Relaxed surfaces of SrSn3Se4 (R3m)

Miller indices refer to the conventional cell with roughly a = 8.5 Å, c = 10.6 Å. A slab's termination, or an adsorbate's site, needn't be the most stable one. Unless it was free, the lattice is the bulk crystal's, which may come from another functional.

A (10-11) slab (12 Se, 9 Sn and 3 Sr atoms), relaxed in r2SCAN with the first 8 atoms held:
24
Lattice="6.2172 0 0 -0.1949 6.2142 0 0 0 30.9105" pbc="T T F"
Se 6.032 0.179 13.911
Sn 2.619 0.214 14.04
Se 2.514 3.589 14.04
Sn 5.89 3.589 14.04
Se 2.661 0.269 16.847
Se 5.837 3.546 16.847
Sn 2.424 3.676 16.878
Sr 5.778 0.426 16.999
Se -0.156 6.177 7.716
Sn 2.74 0.047 7.899
Sn 6.061 3.474 7.899
Se 2.756 3.354 7.96
Sn 2.675 3.433 10.64
Se 2.862 0.121 10.684
Sr 5.981 0.229 10.736
Se 5.991 3.35 10.684
Se 5.859 0.348 20.123
Sn 2.435 0.431 20.248
Sn 5.668 3.767 20.248
Se 2.34 3.757 20.424
Se 2.445 0.519 23.088
Sr 5.574 0.623 23.083
Se 5.58 3.754 23.088
Sn 2.176 3.916 23.129

A (10-11) slab (12 Se, 9 Sn and 3 Sr atoms), relaxed in r2SCAN with the first 8 atoms held:
24
Lattice="6.2172 0 0 -0.1949 6.2142 0 0 0 31.2271" pbc="T T F"
Se 2.856 0.08 13.911
Se 6.032 3.357 13.911
Sn 2.619 3.487 13.942
Sr 5.973 0.237 14.064
Se 6.032 0.179 17.187
Sn 2.619 0.214 17.316
Se 2.514 3.589 17.316
Sn 5.89 3.589 17.316
Se 2.825 0.076 7.949
Se 6.035 3.389 7.949
Sr 5.955 0.254 7.96
Sn 2.53 3.574 8.066
Sn 2.749 0.155 10.908
Se 2.69 3.418 10.92
Sn 5.954 3.462 10.908
Se 6.169 0.047 10.951
Se 2.735 0.266 20.321
Sr 5.852 0.354 20.299
Sn 2.56 3.544 20.346
Se 5.842 3.473 20.321
Sn 2.584 0.127 23.193
Se 2.529 3.574 23.186
Sn 5.977 3.627 23.193
Se 6.089 0.124 23.324

A (21-31) slab (16 Se, 12 Sn and 4 Sr atoms), relaxed in r2SCAN with the first 16 atoms held:
32
Lattice="6.2172 0 0 0.5846 14.0632 0 0 0 27.5254" pbc="T T F"
Se 6.402 5.709 11.592
Sn 3.598 5.839 11.562
Se 3.899 12.996 11.799
Sn 6.739 12.996 11.799
Se 3.361 2.768 13.039
Sr 0.244 2.976 13.106
Se 6.597 9.88 13.189
Sn 3.793 9.968 13.289
Se 6.208 0.133 14.336
Sn 3.403 0.263 14.306
Sn 0.327 7.421 14.543
Se 3.704 7.421 14.543
Se 3.751 11.256 15.784
Se 0.185 4.304 15.934
Sr 0.634 11.464 15.851
Sn 3.598 4.392 16.034
Se 6.442 6.995 7.77
Sn 3.725 7.092 7.891
Sn 0.476 4.637 9.021
Se 3.34 4.653 9.091
Se 3.571 8.409 10.349
Sr 0.438 8.47 10.394
Se 6.246 1.316 10.519
Sn 3.534 1.449 10.573
Sn 3.809 8.731 16.957
Se 0.404 8.648 17.07
Sn 0.489 1.975 17.44
Se 3.334 1.975 17.399
Se 3.57 5.764 18.54
Sr 0.438 5.874 18.481
Se 0.232 3.164 19.819
Sn 3.718 3.287 19.77
